Relaxed point defects in RbAgZrSeS2 (Cmcm)

Each is one defect in a periodic cell, named by the atoms that it adds and removes. Nearby atoms may have rearranged, and its site needn't be the most stable one. Unless it was free, the lattice is the bulk crystal's, which may come from another functional.

One Ag vacancy (Ag9Rb10S20Se10Zr10), relaxed in r2SCAN+rVV10:
59
Lattice="0 0 10.3354 -9.6388 -7.4623 0 0 -14.9246 20.6708" pbc="T T T"
S -1.927 -1.715 0.371
Rb -3.768 -3.766 2.584
S -7.712 -9.178 4.797
S -1.927 -1.715 4.797
Zr -5.757 -7.44 5.163
S -3.825 -5.728 5.52
Rb -7.713 -11.233 7.752
Se -5.771 -8.479 7.752
Ag -7.72 -6.744 7.752
Ag -3.832 -6.746 7.752
Rb -1.926 -3.771 7.752
Se 0 -1.033 7.752
S 0 -5.732 9.942
S -3.825 -5.728 9.983
Zr -5.757 -7.44 10.34
Zr -1.876 -7.516 10.362
S -7.712 -9.178 10.706
S -3.884 -9.2 10.718
Se -7.942 -14.074 12.919
Rb -5.87 -11.229 12.919
Ag -7.705 -8.142 12.919
Ag -3.826 -8.101 12.919
Se -1.697 -6.612 12.919
Se -5.777 -6.388 12.919
Rb 0 -3.704 12.919
S 0 -9.147 15.018
S -3.884 -9.2 15.12
Zr -7.762 -14.978 15.476
Zr -1.876 -7.516 15.476
S -5.814 -13.19 15.855
S 0 -5.732 15.897
Se -7.701 -15.994 18.087
Se -3.868 -15.941 18.087
Ag -5.807 -14.209 18.087
Ag -1.919 -14.206 18.087
Rb -3.878 -11.242 18.087
Rb 0 -11.21 18.087
Se -1.938 -8.532 18.087
Ag 0 -6.809 18.087
S -5.814 -13.19 20.319
S -1.932 -13.172 20.303
Zr -7.762 -14.978 20.698
Zr -3.882 -14.902 20.676
Zr 0 -14.904 20.675
S -5.755 -16.663 21.054
S 0 -9.147 21.155
Rb -7.743 -18.509 23.255
Ag -5.813 -15.563 23.255
Ag -1.934 -15.604 23.255
Se 0 -13.853 23.255
Se -3.862 -13.85 23.255
Rb -1.896 -11.046 23.255
S -5.755 -16.663 25.456
Zr -3.882 -14.902 25.834
Zr 0 -14.904 25.834
S -7.707 -20.634 26.207
S -1.932 -13.172 26.207
Rb -5.761 -18.705 28.422
S -7.707 -20.634 30.638
